Relaxed structures from a DFT study of anatase TiO2 with 2 Al for Ti and 1 O vacancy in 8 formula units; lowest arrangement found, (001) film at -2% biaxial strain

They can include metastable forms, forms that only their symmetry keeps from distorting, and reference structures, such as a clean host or a free molecule. Many lattices were held, and may come from another functional. Learned potentials proposed many of the starting structures, and made any amorphous part.

A crystal, started in the anatase structure (Al2Ti6O15), relaxed in PBEsol while clamped as a (001) film:
{"group": "P-1", "cell": {"a": 4.851, "b": 4.956, "c": 10.383, "alpha": 78.1, "beta": 83.62, "gamma": 86.46}, "sites": [["Al", "2i", 0.4129, 0.8826, 0.6319], ["O", "1g", 0, 0.5, 0.5], ["O", "2i", 0.0095, 0.5786, 0.1989], ["O", "2i", 0.0144, 0.1949, 0.052], ["O", "2i", 0.0962, 0.0181, 0.7007], ["O", "2i", 0.3559, 0.8592, 0.4627], ["O", "2i", 0.4474, 0.4481, 0.2961], ["O", "2i", 0.4544, 0.0247, 0.2085], ["O", "2i", 0.4725, 0.3078, 0.9521], ["Ti", "2i", 0.1707, 0.6994, 0.3537], ["Ti", "2i", 0.1981, 0.1176, 0.8767], ["Ti", "2i", 0.306, 0.3728, 0.1241]]}

A crystal, started in the anatase structure (Al2Ti6O15), relaxed in r2SCAN+rVV10 while clamped as a (001) film:
{"group": "P-1", "cell": {"a": 4.828, "b": 4.915, "c": 10.41, "alpha": 77.53, "beta": 83.94, "gamma": 86.43}, "sites": [["Al", "2i", 0.4133, 0.8796, 0.6309], ["O", "1g", 0, 0.5, 0.5], ["O", "2i", 0.0022, 0.5821, 0.2001], ["O", "2i", 0.0107, 0.2003, 0.0502], ["O", "2i", 0.0978, 0.0091, 0.7008], ["O", "2i", 0.3584, 0.8583, 0.4627], ["O", "2i", 0.4462, 0.4514, 0.2953], ["O", "2i", 0.4487, 0.0258, 0.2098], ["O", "2i", 0.4793, 0.3006, 0.955], ["Ti", "2i", 0.1689, 0.7034, 0.3534], ["Ti", "2i", 0.2054, 0.1114, 0.8774], ["Ti", "2i", 0.2999, 0.3783, 0.124]]}

A crystal, started in the anatase structure (2 Al, 15 O and 6 Ti atoms), relaxed in r2SCAN+rVV10 while clamped as a (001) film:
23
Lattice="3.3097 3.5032 0.2914 3.3576 -3.5494 -0.5322 0.7302 -1.7073 -10.2545" pbc="T T T"
Ti 4.494 -1.616 -10.189
O 4.86 -3.436 -9.584
O 4.374 0.336 -9.532
O 6.43 -1.53 -8.834
O 3.44 -1.749 -8.481
Ti 3.413 0.095 -7.877
Ti 3.641 -3.578 -7.808
O 4.97 -0.129 -6.88
O 2.039 0.062 -6.591
O 3.46 -2.45 -6.02
O 3.629 1.872 -5.721
Ti 5.224 -2.059 -5.566
Al 5.075 0.946 -5.201
O 4.89 -0.672 -4.391
O 1.854 -2.036 -3.735
O 2.368 0.492 -3.634
Al 5.157 -0.18 -2.668
Ti 1.985 -0.758 -2.409
O 3.844 -1.023 -1.77
O 3.479 3.028 -1.677
O 5.208 0.865 -0.986
O 2.096 0.334 -0.684
Ti 3.624 -3.184 -0.595

A crystal, started in the anatase structure (Al2Ti6O15), relaxed in LDA while clamped as a (001) film:
{"group": "P-1", "cell": {"a": 4.791, "b": 4.871, "c": 10.325, "alpha": 77.3, "beta": 83.73, "gamma": 86.94}, "sites": [["Al", "2i", 0.4124, 0.8784, 0.6318], ["O", "1g", 0, 0.5, 0.5], ["O", "2i", 0.0003, 0.579, 0.2002], ["O", "2i", 0.0116, 0.2007, 0.0491], ["O", "2i", 0.0979, 0.0101, 0.7038], ["O", "2i", 0.3551, 0.8577, 0.4635], ["O", "2i", 0.446, 0.4533, 0.2928], ["O", "2i", 0.446, 0.0228, 0.2104], ["O", "2i", 0.482, 0.2987, 0.9558], ["Ti", "2i", 0.1692, 0.7042, 0.3511], ["Ti", "2i", 0.207, 0.1136, 0.8772], ["Ti", "2i", 0.2985, 0.3766, 0.1241]]}

A crystal, started in the anatase structure (2 Al, 15 O and 6 Ti atoms), relaxed in LDA while clamped as a (001) film:
23
Lattice="3.3002 3.4595 0.3038 3.3431 -3.5013 -0.5421 0.6755 -1.6507 -10.0811" pbc="T T T"
Ti 4.395 -1.5 -9.957
O 4.804 -3.321 -9.384
O 4.272 0.432 -9.331
O 6.3 -1.388 -8.745
O 3.421 -1.64 -8.262
Ti 3.605 -3.464 -7.727
Ti 3.39 0.284 -7.62
O 5 -0.185 -6.764
O 1.988 -0.076 -6.436
O 3.483 -2.507 -5.893
O 3.593 1.655 -5.849
Ti 5.221 -2.064 -5.512
Al 5.07 0.913 -5.137
O 4.893 -0.701 -4.317
O 1.757 -1.972 -3.721
O 2.444 0.477 -3.571
Al 5.074 -0.159 -2.612
Ti 1.939 -0.732 -2.354
O 3.791 -1.048 -1.699
O 3.444 3.076 -1.639
O 5.114 0.905 -0.995
Ti 3.57 -3.049 -0.622
O 2.065 0.35 -0.643
